Relaxed structures: amorphous SiO2/HfO2 with an oxide layer of 75% Ba and 25% P

Each slab has the added oxide between SiO2 below and HfO2 above. Learned potentials melted, quenched and relaxed it. DFT then relaxed only its middle, for up to 12 steps.

A slab (Ba6Hf24O107P2Si24), relaxed in r2SCAN:
163
Lattice="10.5 0 0 0 10.5 0 0 0 30" pbc="T T F"
O 8.34 2.939 5.213
O 9.342 5.638 5.452
O 2.795 9.296 5.643
O 4.373 0.968 5.801
O 0.444 3.66 5.811
O 0.24 7.899 5.776
Si 9.357 4.074 5.899
O 2.63 5.498 5.917
O 7.881 7.636 6.173
O 5.598 9.187 6.223
O 5.832 3.13 6.341
Si 9.432 7.019 6.32
Si 4.148 9.952 6.348
O 2.979 3.093 6.418
Si 1.805 4.212 6.543
O 5.072 6.774 6.51
Si 1.552 8.604 6.516
Si 4.413 2.364 6.649
Si 7.42 2.819 6.621
Si 6.339 7.835 6.787
Si 3.541 6.37 6.965
O 8.438 3.956 7.297
O 2.469 7.542 7.38
O 0.802 9.751 7.379
O 7.462 1.465 7.554
O 9.897 6.681 7.86
O 3.784 10.035 7.941
O 1.189 4.68 7.999
O 4.423 2.023 8.237
O 3.766 5.393 8.24
O 6.7 7.83 8.365
Si 0.62 0.262 8.618
O 9.77 1.144 8.605
O 1.883 1.278 8.619
Si 3.447 0.871 8.802
Si 0.252 5.694 8.86
Si 8.202 1.289 9.009
O 9.596 5.072 9.806
Si 4.358 5.441 9.787
O 7.961 10.357 9.803
O 5.9 5.968 9.904
O 1.143 6.569 9.858
Si 6.459 7.501 9.915
O 0.676 9.796 9.871
O 7.849 2.433 10.055
O 3.716 0.5 10.328
O 4.233 3.993 10.529
O 3.541 6.495 10.69
O 7.878 7.861 10.666
O 5.38 8.44 10.714
Si 8.196 9.418 11.11
Si 2.046 6.802 11.155
Si 9.472 4.766 11.397
Si 0.774 9.563 11.436
Si 7.591 2.728 11.649
O 1.782 8.327 11.613
O 0.034 3.692 11.813
O 7.919 4.329 11.783
Si 3.273 0.559 11.864
O 5.978 2.496 11.868
Si 4.548 3.222 11.916
O 9.68 9.502 11.86
O 1.677 0.254 12.137
O 7.005 9.79 12.183
O 3.433 2.103 12.331
Si 5.528 8.972 12.258
O 9.606 6.135 12.374
O 1.739 5.936 12.486
O 4.345 10.095 12.624
O 8.354 1.855 12.736
O 4.517 4.234 13.196
Si 0.392 6.203 13.399
O 5.627 7.948 13.451
Ba 0.214 2.602 13.935
O 0.553 7.732 13.968
Ba 7.467 6.563 14.428
Ba 7.062 0.612 14.494
O 0.309 5.217 14.643
P 4.402 3.883 14.747
O 5.173 2.605 15.087
O 2.931 3.686 15.143
O 8.465 8.992 15.058
O 0.865 0.287 15.234
Hf 10.378 9.097 15.245
O 4.95 5.161 15.387
Ba 2.426 6.364 15.872
O 8.803 1.877 16.11
Ba 2.941 1.208 16.343
O 7.995 4.254 16.585
O 0.568 8.092 16.768
P 8.312 2.886 17.105
Ba 5.624 4.691 17.876
O 7.102 2.347 17.988
O 9.393 2.989 18.317
O 4.24 2.455 18.418
O 1.46 2.832 18.434
O 1.68 6.128 18.382
O 4.222 6.84 18.371
O 6.985 6.837 18.354
O 1.667 10.091 18.435
O 6.844 9.906 18.526
O 4.348 9.957 18.5
O 9.658 9.913 18.605
O 9.694 6.335 18.69
Hf 0.347 8.118 18.741
Hf 5.625 1.038 18.974
Hf 0.439 1.078 18.976
Hf 0.424 4.645 18.957
Hf 5.668 8.214 18.953
O 7.172 4.605 19.998
Hf 3.069 6.354 19.975
Hf 8.139 6.442 19.986
Hf 2.965 9.871 20.047
Hf 3.039 2.913 20.05
O 1.853 8.11 20.101
Hf 8.239 9.87 20.068
Hf 8.166 2.945 20.16
O 1.808 4.59 20.35
O 1.84 1.151 20.395
O 7.062 1.215 20.372
O 4.277 4.618 20.41
O 9.607 1.212 20.49
O 9.662 4.463 20.532
O 7.037 8.19 20.466
O 9.563 8.172 20.478
O 4.372 1.094 20.568
O 4.345 8.177 20.552
O 3.198 2.888 22.188
O 8.45 2.888 22.178
O 3.2 6.387 22.189
O 8.451 6.388 22.178
O 3.198 9.89 22.189
O 8.449 9.889 22.179
O 0.477 2.885 22.378
O 5.724 2.884 22.383
O 0.478 6.385 22.377
O 5.724 6.383 22.382
O 0.476 9.883 22.38
O 5.724 9.884 22.383
Hf 4.611 1.134 22.675
Hf 9.863 1.134 22.663
Hf 4.611 4.633 22.675
Hf 9.863 4.634 22.663
Hf 4.612 8.133 22.674
Hf 9.864 8.134 22.663
Hf 1.946 2.883 23.771
Hf 7.2 2.883 23.765
Hf 1.946 6.383 23.77
Hf 7.2 6.383 23.764
Hf 1.946 9.883 23.771
Hf 7.2 9.883 23.765
O 3.24 1.137 24.148
O 8.493 1.136 24.135
O 3.24 4.634 24.146
O 8.493 4.636 24.134
O 3.241 8.136 24.145
O 8.492 8.135 24.133
O 0.8 1.134 24.191
O 6.053 1.133 24.196
O 0.799 4.635 24.192
O 6.053 4.633 24.196
O 0.799 8.133 24.193
O 6.053 8.133 24.196

A slab (Ba6Hf24O107P2Si24), relaxed in r2SCAN:
163
Lattice="10.5 0 0 0 10.5 0 0 0 30" pbc="T T F"
O 9.453 3.037 5.343
O 6.88 1.986 5.353
O 0.9 5.006 5.447
O 8.8 5.603 5.568
O 7.811 8.13 5.588
O 8.746 0.333 5.726
O 3.539 5.602 5.745
O 6.226 5.941 5.847
Si 8.409 1.913 5.929
O 4.389 0.881 6.006
Si 9.922 4.499 5.963
O 1.839 7.519 5.957
O 4.967 3.49 6.052
Si 2.026 5.938 6.21
Si 7.684 6.596 6.19
Si 5.539 1.998 6.276
O 10.185 8.838 6.276
Si 8.664 9.329 6.337
O 2.057 10.131 6.258
Si 4.941 5.082 6.363
Si 1.22 8.806 6.7
Si 3.386 0.126 7.047
O 8.416 2.32 7.5
O 10.035 4.465 7.592
O 3.985 9.291 7.733
O 5.978 1.661 7.822
O 1.813 5.718 7.811
O 7.998 6.759 7.804
O 8.048 9.364 7.857
O 4.933 5.23 7.966
O 3.024 1.074 8.291
O 1.264 8.725 8.322
O 1.68 3.224 8.389
Si 0.859 4.606 8.506
O 5.887 7.891 8.515
Si 7.259 2.281 8.616
Si 7.469 8.053 8.656
Si 4.512 8.521 9.034
Si 2.545 2.188 9.25
O 6.556 3.612 9.3
Si 5.012 4.227 9.289
O 3.88 3.064 9.608
O 3.581 7.377 9.633
O 10.048 10.405 9.629
Si 1.108 9.963 9.655
O 7.851 1.299 9.816
O 0.501 5.126 9.989
O 1.674 1.099 10.131
O 7.997 7.691 10.079
O 4.798 9.676 10.148
O 4.721 5.171 10.577
Si 8.93 0.432 10.701
Si 3.801 6.463 10.939
O 1.59 9.175 10.978
Si 0.675 5.823 11.487
O 2.338 6.19 11.537
Si 8.68 7.932 11.489
O 10.069 7.117 11.594
O 8.67 9.551 11.57
Si 4.941 10.463 11.567
O 5.537 1.398 11.67
O 4.897 7.186 11.94
O 9.283 1.4 11.968
O 3.497 10.395 12.343
O 7.451 7.385 12.495
O 5.899 9.361 12.463
Si 2.001 9.713 12.508
O 0.433 4.812 12.642
O 1.038 0.506 12.84
P 5.984 7.865 12.83
Ba 7.169 2.967 13.094
Si 10.119 1.069 13.39
Ba 2.156 3.131 13.394
O 1.994 8.685 13.688
O 6.944 0.81 14.219
O 10.242 2.436 14.162
O 5.703 7.574 14.25
O 9.472 10.461 14.429
Ba 4.588 10.129 14.966
Si 8.013 0.221 15.223
O 3.564 3.944 15.319
O 6.915 3.845 15.621
O 2.384 1.291 15.707
O 7.63 9.284 15.879
Ba 0.97 8.663 16.095
Ba 5.223 5.799 16.239
O 3.754 8.064 16.348
O 8.227 1.259 16.477
O 5.223 1.466 16.562
Hf 3.522 2.572 16.684
Ba 0.085 2.202 16.834
Hf 6.743 2.614 17.048
O 9.573 7.918 17.8
P 3.881 8.525 17.797
Hf 7.801 8.817 17.803
O 4.961 3.653 17.906
O 2.608 9.384 18.019
O 5.11 9.439 18.017
O 2.165 3.125 18.069
O 6.809 7.168 18.139
O 0.108 0.206 18.735
O 4.096 7.244 18.65
O 1.47 7.071 18.805
O 7.253 3.457 18.869
O 7.383 10.471 18.983
O 10.233 3.673 19.058
O 3.657 0.919 19.431
Hf 10.175 7.199 19.701
Hf 1.991 10.364 19.8
Hf 5.361 0.006 19.901
Hf 1.59 3.617 19.852
Hf 5.154 3.652 19.875
O 3.392 4.737 20.039
O 8.473 8.451 20.005
O 8.664 5.819 20.076
Hf 6.983 7.01 20.092
Hf 9.223 10.479 20.143
Hf 8.69 3.681 20.214
Hf 2.798 6.835 20.215
O 3.069 8.829 20.537
O 1.274 1.772 20.613
O 8.706 1.775 20.613
O 5.851 1.866 20.58
O 6.069 5.269 20.59
O 0.96 5.514 20.633
O 5.959 8.704 20.636
O 0.451 8.939 20.597
O 4.653 0.068 22.213
O 9.902 0.065 22.21
O 4.652 3.565 22.214
O 9.901 3.56 22.206
O 4.652 7.065 22.213
O 9.9 7.064 22.206
O 1.933 0.064 22.404
O 7.182 0.069 22.408
O 1.932 3.567 22.401
O 7.181 3.567 22.407
O 1.931 7.065 22.405
O 7.181 7.068 22.413
Hf 0.817 1.814 22.687
Hf 6.067 1.818 22.697
Hf 0.819 5.313 22.688
Hf 6.069 5.317 22.698
Hf 0.819 8.815 22.689
Hf 6.07 8.819 22.696
Hf 3.405 0.065 23.796
Hf 8.656 0.067 23.796
Hf 3.403 3.565 23.796
Hf 8.657 3.565 23.794
Hf 3.405 7.064 23.797
Hf 8.659 7.065 23.797
O 2.26 1.817 24.212
O 4.702 1.815 24.173
O 7.511 1.818 24.221
O 9.955 1.816 24.166
O 2.26 5.314 24.218
O 4.703 5.316 24.172
O 7.513 5.316 24.224
O 9.955 5.313 24.163
O 2.261 8.816 24.219
O 4.703 8.814 24.169
O 7.513 8.821 24.223
O 9.955 8.81 24.165

A slab (Ba6Hf24O107P2Si24), relaxed in r2SCAN:
163
Lattice="10.5 0 0 0 10.5 0 0 0 30" pbc="T T F"
O 8.882 0.385 5.082
O 0.942 1.291 5.175
O 3.593 0.827 5.309
O 0.524 9.231 5.304
O 6.196 0.616 5.394
O 0.556 6.672 5.536
Si 10.387 0.167 5.662
O 2.601 3.229 5.817
Si 7.65 1.052 5.927
Si 2.325 1.642 5.918
O 7.774 2.646 5.875
O 9.667 4.363 6.033
O 2.803 8.039 6.041
O 5.389 7.23 6.224
Si 1.197 8.036 6.157
Si 4.857 0.524 6.292
O 7.023 5.058 6.298
O 4.294 5.002 6.628
Si 0.125 5.529 6.602
Si 8.195 3.984 6.654
Si 5.708 5.776 6.885
Si 4.173 8.086 6.901
Si 2.924 4.26 7.032
O 4.696 9.592 6.994
O 10.269 0.291 7.272
O 1.544 5.079 7.262
O 7.701 0.554 7.479
O 2.305 1.253 7.521
O 4.858 1.587 7.55
O 9.619 6.216 7.696
O 0.794 8.129 7.754
O 8.791 8.791 8.176
Si 8.999 10.402 8.182
O 8.339 3.732 8.25
Si 3.509 1.893 8.428
O 3.242 3.494 8.437
O 3.883 7.493 8.395
Si 9.894 7.629 8.433
O 5.988 5.991 8.473
Si 5.04 6.941 9.423
O 9.377 0.338 9.673
O 3.396 1.297 9.885
Si 8.26 3.946 9.851
O 10.413 7.349 9.929
O 5.893 8.162 10.071
O 8.878 5.373 10.212
Ba 1.859 9.639 10.437
O 9.182 2.806 10.5
O 6.775 3.891 10.496
O 4.209 6.287 10.655
Si 10.253 5.955 10.847
Si 9.586 1.321 10.976
O 0.952 4.962 10.997
O 0.58 1.343 11.535
Ba 2.672 3.221 11.524
Si 6.416 8.493 11.585
O 7.983 8.278 11.676
O 10.464 9.226 11.959
O 6.084 10.026 12.007
O 8.468 0.882 12.085
Si 6.49 3.733 12.12
O 6.092 2.134 12.249
Si 4.566 6.2 12.266
O 9.847 6.585 12.291
O 5.145 4.691 12.392
Si 9.415 8.155 12.439
Si 6.944 0.808 12.646
O 5.604 7.439 12.566
O 7.63 4.178 13.094
O 3.291 6.342 13.244
O 2.546 8.882 13.448
Ba 10.012 4.068 14.028
Ba 0.738 0.149 14.051
O 2.032 2.509 14.051
O 9.254 8.325 14.055
O 7.042 0.493 14.21
Si 2.474 7.459 14.209
O 4.501 2.949 14.541
O 0.964 6.865 14.478
Ba 4.734 9.82 14.969
P 3.134 2.733 15.141
Si 9.959 7.223 15.062
O 9.088 5.953 15.343
O 8.328 2.796 15.601
Ba 6.559 4.567 15.739
O 3.18 7.632 15.659
O 3.144 1.421 16.024
O 2.694 3.976 15.974
Hf 7.729 1.082 16.094
O 9.775 0.179 16.219
O 10.247 8.203 16.365
O 7.867 9.245 16.564
O 5.808 0.781 16.745
P 9.363 9.365 16.912
O 4.925 8.891 17.48
Hf 3.27 7.864 17.734
O 4.622 6.066 17.782
O 4.78 3.25 17.859
Hf 3.197 4.493 17.94
O 7.942 0.895 18.112
Hf 4.048 1.464 18.062
O 2.218 9.547 18.059
O 1.986 6.202 18.156
O 2.244 2.702 18.345
O 7.435 4.831 18.339
O 9.62 9.322 18.417
Hf 6.479 9.869 18.374
O 7.118 7.824 18.675
Hf 6.196 6.141 19.038
O 9.95 2.758 19.16
O 9.916 6.214 19.235
O 5.32 0.61 19.308
Hf 8.967 4.427 19.804
Hf 8.851 1.159 19.854
O 3.155 7.922 19.943
Hf 8.953 7.876 19.872
O 3.117 4.613 20.01
Hf 1.764 9.704 19.989
O 2.966 0.982 20.063
Hf 1.366 2.578 20.108
Hf 1.402 6.232 20.1
O 7.666 9.79 20.222
O 0.375 0.706 20.275
O 7.644 2.739 20.313
O 7.733 6.192 20.429
O 0.494 8.134 20.427
O 0.565 4.447 20.574
O 5.187 6.195 21.055
O 5.024 2.727 21.42
O 5.059 9.662 21.46
Hf 4.119 0.95 21.889
O 8.506 0.957 21.91
O 2.538 2.747 21.935
Hf 4.027 4.424 21.884
O 8.565 4.44 21.873
Hf 4.062 7.96 21.921
O 8.524 8.018 21.873
O 2.612 9.642 21.946
O 2.611 6.254 21.961
Hf 7.007 2.71 22.248
Hf 7.007 6.213 22.247
Hf 7.007 9.711 22.251
O 6.117 0.961 22.873
O 0.092 2.701 22.904
O 6.119 4.461 22.866
O 0.091 6.206 22.907
O 6.116 7.961 22.874
O 0.091 9.705 22.916
Hf 9.529 0.959 23.62
Hf 9.531 4.459 23.608
Hf 9.529 7.959 23.616
O 3.169 0.957 23.794
Hf 1.843 2.706 23.84
O 3.171 4.461 23.792
Hf 1.844 6.207 23.843
O 3.173 7.959 23.804
Hf 1.844 9.705 23.846
O 8.315 2.708 23.967
O 8.313 6.203 23.963
O 8.312 9.705 23.973
O 0.804 0.959 24.689
O 0.804 4.454 24.68
O 0.803 7.953 24.688

A slab (Ba6Hf24O107P2Si24), relaxed in r2SCAN:
163
Lattice="10.5 0 0 0 10.5 0 0 0 30" pbc="T T F"
O 8.595 2.858 5.309
O 0.786 3.398 5.485
O 10.207 0.818 5.574
O 5.875 2.416 5.631
O 2.65 5.409 5.648
O 3.262 2.797 5.784
O 1.741 9.798 5.85
Si 10.053 2.413 5.912
O 3.583 8.041 5.857
O 4.184 0.282 6.07
Si 7.246 3.088 6.21
Si 2.167 3.931 6.189
Si 4.482 1.883 6.315
O 9.866 8.601 6.268
O 5.073 6.066 6.422
Si 3.209 9.513 6.445
Si 0.245 10.005 6.384
O 7.181 4.684 6.493
Si 3.532 6.531 6.462
O 7.477 7.368 6.459
Si 6.567 6.095 6.996
Si 8.673 8.107 7.292
O 10.048 2.59 7.522
O 7.49 2.323 7.62
O 2.063 4.099 7.823
O 4.572 2.184 7.904
O 2.935 6.519 7.982
O 3.147 9.309 8.047
O 0.291 10.341 7.974
O 8.343 9.506 8.086
Si 8.811 2.454 8.542
O 6.499 6.269 8.617
O 8.938 7.068 8.561
O 6.103 0.054 8.886
Si 2.335 5.307 8.894
Si 9.527 10.202 8.984
Si 5.125 1.332 9.163
O 8.989 1.159 9.453
O 8.771 3.776 9.456
Si 7.661 6.847 9.575
Si 3.49 9.584 9.59
O 3.781 0.674 9.806
O 3.548 4.722 9.804
O 1.194 5.728 9.985
O 4.763 8.677 10.006
O 5.88 2.338 10.157
O 7.243 8.249 10.232
Si 6.177 9.509 10.183
O 9.929 9.531 10.363
O 2.362 9.239 10.69
O 7.886 5.803 10.787
Si 8.562 4.346 10.935
Si 3.96 4.604 11.347
Si 0.455 5.932 11.432
O 10.232 7.338 11.465
O 6.293 10.277 11.54
Si 6.122 2.899 11.632
O 5.541 4.405 11.58
O 9.982 4.63 11.675
O 7.742 3.215 11.814
Si 10.012 8.918 11.866
O 3.199 3.297 11.996
O 3.777 6.086 12.017
Si 2.366 9.64 12.266
O 3.099 0.542 12.625
O 0.802 9.637 12.632
O 5.345 2.128 12.838
O 1.36 5.964 12.817
O 8.866 9.101 12.899
Si 3.665 2.052 13.031
O 2.982 8.334 13.12
Si 2.817 6.693 13.164
Ba 6.583 8.43 13.242
Ba 8.925 2.336 14.139
O 3.224 2.465 14.494
O 7.28 4.27 14.623
O 3.079 6.169 14.661
O 8.28 6.609 14.88
O 5.797 6.263 15.09
O 7.974 0.122 15.169
O 0.401 3.277 15.231
O 5.451 10.16 15.155
P 7.208 5.637 15.327
Hf 1.506 4.842 15.36
Ba 4.931 3.716 15.829
P 6.678 0.053 15.963
Ba 4.247 8.026 16.301
Ba 9.417 8.282 16.307
O 0.599 6.141 16.42
O 6.481 1.453 16.663
O 7.241 5.294 16.867
O 2.498 4.42 17.005
O 6.9 9.368 16.981
Ba 1.402 1.907 17.45
O 10.495 10.208 18.348
O 2.75 10.304 18.299
Hf 1.34 5.616 18.387
O 2.71 7.359 18.353
O 5.299 3.735 18.456
O 0.19 3.979 18.464
O 5.42 7.203 18.562
O 0.146 7.337 18.601
O 7.909 7.319 18.586
O 5.349 0.139 18.692
Hf 6.487 1.941 18.733
Hf 6.794 5.495 18.853
O 7.856 3.388 19.022
Hf 1.516 8.911 18.995
O 7.847 0.522 19.088
Hf 6.757 9.036 19.069
O 2.996 2.074 19.786
O 2.924 5.302 19.801
Hf 3.9 0.223 20.009
Hf 4.044 7.15 20.044
Hf 9.517 0.115 20.071
Hf 4.094 3.691 20.112
Hf 9.541 3.841 20.06
Hf 9.313 7.218 20.124
O 8.216 5.497 20.278
O 8.237 8.968 20.438
O 5.501 2.008 20.546
O 10.319 1.956 20.485
O 0.243 5.547 20.526
O 5.435 5.471 20.529
O 2.91 8.906 20.459
O 5.418 8.867 20.574
O 0.248 8.972 20.624
O 4.269 0.213 22.219
O 9.519 0.219 22.213
O 4.265 3.716 22.217
O 9.514 3.718 22.214
O 4.268 7.216 22.22
O 9.517 7.21 22.216
O 1.544 0.211 22.415
O 6.796 0.213 22.406
O 1.542 3.713 22.419
O 6.792 3.713 22.407
O 1.544 7.207 22.418
O 6.794 7.213 22.408
Hf 0.43 1.962 22.701
Hf 5.678 1.962 22.698
Hf 0.428 5.46 22.706
Hf 5.678 5.463 22.697
Hf 0.431 8.96 22.7
Hf 5.678 8.963 22.701
Hf 3.015 0.21 23.804
Hf 8.266 0.213 23.796
Hf 3.017 3.71 23.805
Hf 8.262 3.712 23.798
Hf 3.016 7.209 23.807
Hf 8.263 7.211 23.799
O 1.867 1.961 24.231
O 4.309 1.962 24.17
O 7.115 1.962 24.224
O 9.557 1.965 24.169
O 1.869 5.46 24.237
O 4.312 5.463 24.173
O 7.116 5.463 24.222
O 9.557 5.462 24.178
O 1.867 8.959 24.23
O 4.309 8.965 24.176
O 7.117 8.963 24.224
O 9.557 8.965 24.167

A slab (Ba6Hf24O107P2Si24), relaxed in r2SCAN:
163
Lattice="10.5 0 0 0 10.5 0 0 0 30" pbc="T T F"
O 2.804 2.815 5.326
O 8.186 3.61 5.307
O 4.209 0.537 5.537
O 5.684 2.677 5.473
O 0.268 4.088 5.647
O 9.304 6.249 5.563
O 7.726 0.898 5.691
O 0.856 7.983 5.748
Si 4.201 2.12 5.899
Si 7.235 2.443 5.981
Si 9.264 4.665 5.98
O 8.827 8.846 5.99
O 6.186 9.282 5.969
O 3.549 8.567 6.056
Si 1.425 3.113 6.217
Si 9.853 7.605 6.3
Si 4.667 9.713 6.357
Si 7.643 9.903 6.382
O 0.707 1.694 6.611
Si 2.077 8.446 6.732
O 1.689 9.894 7.336
O 4.124 2.274 7.504
O 8.797 4.752 7.535
O 7.365 2.613 7.604
O 1.978 3.761 7.603
Si 0.971 0.713 7.894
O 10.065 7.369 7.926
O 4.688 10.034 7.946
O 2.145 7.383 7.965
O 7.71 10.076 7.993
Si 2.926 2.761 8.472
Si 7.881 3.848 8.521
O 10.11 0.345 8.657
O 1.993 1.491 8.901
Si 0.854 7.152 8.929
O 6.555 4.505 9.167
Si 8.662 10.363 9.319
Si 4.751 10.121 9.514
O 8.915 3.543 9.726
O 3.422 3.67 9.686
O 0.824 5.743 9.735
O 4.643 1.143 10.083
O 7.928 1.107 10.128
O 0.986 8.29 10.072
O 6.184 6.822 10.197
O 3.529 9.323 10.229
O 6.068 9.445 10.19
O 8.8 9.224 10.436
Si 6.338 5.275 10.566
Si 6.235 8.134 11.133
Si 3.605 4.053 11.225
Si 8.869 3.89 11.291
Si 0.905 5.5 11.342
O 5.024 4.806 11.379
O 7.658 4.986 11.509
Si 7.673 1.344 11.711
Si 4.651 1.438 11.69
Si 0.907 8.372 11.682
O 10.287 4.439 11.809
O 2.378 4.96 11.756
Si 3.718 9.15 11.836
O 6.156 1.82 12.061
O 3.655 2.663 12.07
O 7.5 8.037 12.083
O 4.914 8.115 12.119
O 8.593 2.599 12.191
O 0.532 6.85 12.152
O 10.462 9.553 12.161
O 2.325 8.67 12.438
Si 8.775 9.166 12.351
O 4.061 0.129 12.468
O 8.024 0.099 12.62
O 9.039 8.568 13.852
Ba 1.401 0.63 14.108
Ba 8.048 6.322 14.16
O 10.216 1.443 15.75
O 6.184 6.089 15.79
O 2.403 2.053 15.905
O 1.497 9.287 15.857
O 4.948 3.237 16.285
Ba 9.227 9.58 16.342
Ba 3.649 5.533 16.429
O 0.182 4.392 16.6
O 8.703 6.962 16.554
Hf 0.721 2.513 17.001
O 7.177 0.519 17.141
O 0.945 7.22 17.136
P 1.802 8.53 17.142
Hf 3.959 1.955 17.236
O 6.395 8.686 17.17
O 3.237 8.114 17.328
O 4.727 0.044 17.413
Ba 7.32 3.027 17.43
Hf 6.809 6.716 17.503
Hf 10.006 5.911 17.628
P 6.164 10.088 17.749
O 5.219 5.782 18.297
O 1.292 9.402 18.346
O 8.103 5.31 18.388
O 9.946 2.24 18.525
O 2.356 2.382 18.459
O 5.095 2.441 18.893
O 9.117 9.031 19.057
O 6.282 9.962 19.3
O 2.784 5.503 19.428
O 10.238 5.771 19.599
O 6.858 7.226 19.834
Ba 3.645 9.185 19.824
O 7.626 2.016 19.935
Hf 4.709 5.574 20.185
Hf 0.256 9.349 20.228
Hf 9.605 2.125 20.413
O 1.109 0.713 20.48
Hf 2.494 2.237 20.506
Hf 8.203 5.646 20.46
Hf 7.736 8.952 20.47
O 6.437 4.462 20.567
Hf 5.85 2.448 20.67
Hf 1.407 5.697 20.743
O 1.288 7.754 20.675
O 1.09 3.601 20.8
O 4.142 0.94 21.012
O 9.158 0.133 21.073
O 4.012 3.75 21.074
O 9.06 3.942 21.132
O 4.223 7.22 21.12
O 9.035 7.505 21.151
O 2.556 2.175 22.703
O 7.807 2.183 22.706
O 2.562 5.681 22.702
O 7.809 5.68 22.707
O 2.56 9.187 22.706
O 7.811 9.18 22.707
O 5.085 2.178 22.9
O 10.335 2.181 22.902
O 5.087 5.681 22.903
O 10.337 5.679 22.896
O 5.089 9.181 22.897
O 10.337 9.18 22.904
Hf 3.97 0.429 23.19
Hf 9.223 0.43 23.19
Hf 3.974 3.929 23.186
Hf 9.221 3.93 23.19
Hf 3.975 7.431 23.188
Hf 9.223 7.429 23.191
Hf 1.308 2.179 24.289
Hf 6.556 2.179 24.29
Hf 1.309 5.678 24.285
Hf 6.56 5.679 24.293
Hf 1.309 9.18 24.291
Hf 6.558 9.18 24.29
O 0.16 0.43 24.718
O 2.602 0.431 24.666
O 5.409 0.429 24.716
O 7.85 0.432 24.661
O 0.162 3.932 24.715
O 2.603 3.929 24.656
O 5.411 3.929 24.715
O 7.852 3.931 24.665
O 0.162 7.427 24.716
O 2.603 7.431 24.657
O 5.412 7.433 24.718
O 7.853 7.43 24.663

A slab (Ba6Hf24O107P2Si24), relaxed in r2SCAN:
163
Lattice="10.5 0 0 0 10.5 0 0 0 30" pbc="T T F"
O 7.322 1.73 5.307
O 6.641 9.567 5.386
O 9.236 10.458 5.415
O 0.609 8.67 5.531
O 7.77 4.581 5.624
O 7.495 7.1 5.572
O 1.306 0.767 5.775
O 10.034 6.24 5.838
Si 7.697 0.242 5.859
O 2.22 6.694 6.032
O 4.83 7.526 5.974
Si 6.352 8.117 6.118
Si 0.179 10.134 6.07
O 3.028 2.708 6.245
Si 7.357 3.101 6.213
Si 8.454 5.959 6.215
O 4.219 4.967 6.334
Si 0.727 7.261 6.332
Si 3.73 6.478 6.599
O 5.844 3.1 6.83
Si 1.938 1.7 6.947
Si 4.263 3.494 7.001
O 8.655 2.882 7.142
O 7.672 0.173 7.493
O 0.671 2.4 7.748
O 6.643 8.289 7.701
O 0.143 10.117 7.7
O 8.443 6.073 7.848
O 0.541 7.594 7.933
O 2.887 0.908 8.033
O 3.634 6.554 8.196
Si 9.725 2.888 8.329
Si 7.491 9.409 8.502
O 3.903 3.24 8.594
Si 0.024 8.908 8.781
O 10.012 4.357 8.964
O 8.915 8.8 9.068
Si 3.461 1.747 9.241
Si 8.937 5.553 9.31
O 9.25 1.95 9.545
O 4.434 8.77 9.516
Si 4.045 7.179 9.661
O 4.735 0.975 9.835
O 6.755 9.882 9.862
O 0.882 9.54 10.017
O 7.585 5.296 10.141
O 2.226 1.659 10.313
O 5.185 6.221 10.289
Si 5.192 9.966 10.293
O 9.929 6.237 10.43
O 2.767 7.203 10.653
Si 1.391 0.328 10.939
Si 9.394 2.11 11.171
Si 6.575 6.045 11.25
O 9.989 3.593 11.517
O 0.046 0.97 11.572
Si 10.435 5.14 11.571
O 1.556 5.171 11.649
O 6.974 7.462 11.84
Ba 4.1 3.806 11.892
O 5.031 9.909 11.899
O 8.084 1.82 11.972
O 2.413 10.198 12.005
Si 2.337 6.584 12.096
O 6.271 4.966 12.418
Ba 8.13 9.745 12.496
Si 3.798 0.113 12.803
O 1.187 7.496 12.816
O 3.991 1.65 12.987
O 9.82 5.673 12.972
O 3.535 6.149 13.023
Si 10.459 6.979 13.759
O 9.332 8.071 14.104
Ba 8.075 3.421 14.224
O 3.815 9.721 14.174
Ba 5.591 6.913 14.356
O 8.586 0.722 14.682
O 0.347 6.425 15.23
O 7.72 5.93 15.611
Si 3.897 10.054 15.769
O 4.548 0.965 16.079
Hf 9.082 7.155 16.128
O 6.709 2.883 16.338
Hf 9.004 0.072 16.359
O 4.719 8.816 16.405
O 2.349 10.185 16.375
O 0.113 9.105 16.5
O 7.928 8.781 16.608
O 9.884 3.779 16.707
O 4.31 5.922 16.703
Ba 1.705 5.249 17.05
P 1.452 9.247 17.244
O 10.15 1.382 17.354
Hf 5.799 1.649 17.427
O 2.233 7.938 17.353
O 7.515 0.556 17.674
Hf 4.255 7.395 17.822
P 10.202 2.832 17.856
Ba 7.333 4.732 17.964
O 9.376 6.539 17.971
O 1.141 3.071 18.43
Hf 7.108 9.163 18.448
O 6.165 7.355 18.58
O 1.172 9.854 18.603
O 5.092 2.968 18.76
O 5.335 10.206 18.852
O 9.365 3.116 19.123
O 1.086 6.55 19.336
O 8.55 8.723 19.608
O 3.926 6.663 19.72
Hf 9.595 6.971 19.936
O 2.841 0.992 20.345
O 7.845 6.066 20.279
O 2.546 4.101 20.436
Hf 4.289 3.18 20.539
Hf 0.693 3.358 20.522
Hf 6.017 6.665 20.636
Hf 4.443 10.245 20.62
Hf 1.253 10.265 20.624
O 2.836 8.892 20.722
Hf 2.209 6.96 20.798
O 0.221 1.445 21.111
O 5.274 4.846 21.119
O 10.445 5.076 21.137
O 0.327 8.339 21.109
O 5.227 1.496 21.193
O 5.479 8.52 21.16
O 1.424 3.213 22.794
O 6.673 3.218 22.788
O 1.426 6.718 22.793
O 6.674 6.714 22.786
O 1.426 10.215 22.798
O 6.675 10.215 22.788
O 4.143 3.216 22.979
O 9.398 3.217 22.987
O 4.148 6.716 22.987
O 9.396 6.719 22.982
O 4.147 10.218 22.98
O 9.4 10.216 22.988
Hf 0.015 1.467 23.279
Hf 5.263 1.468 23.267
Hf 0.011 4.969 23.273
Hf 5.261 4.965 23.269
Hf 0.015 8.466 23.278
Hf 5.264 8.468 23.267
Hf 2.677 3.214 24.377
Hf 7.924 3.216 24.374
Hf 2.677 6.716 24.378
Hf 7.924 6.715 24.372
Hf 2.682 10.215 24.379
Hf 7.927 10.214 24.374
O 6.631 1.468 24.741
O 1.379 4.97 24.746
O 6.627 4.966 24.744
O 6.631 8.467 24.742
O 1.383 1.467 24.755
O 3.827 1.466 24.796
O 9.072 1.466 24.8
O 3.822 4.962 24.798
O 9.069 4.968 24.797
O 1.385 8.465 24.753
O 3.828 8.469 24.797
O 9.073 8.464 24.8
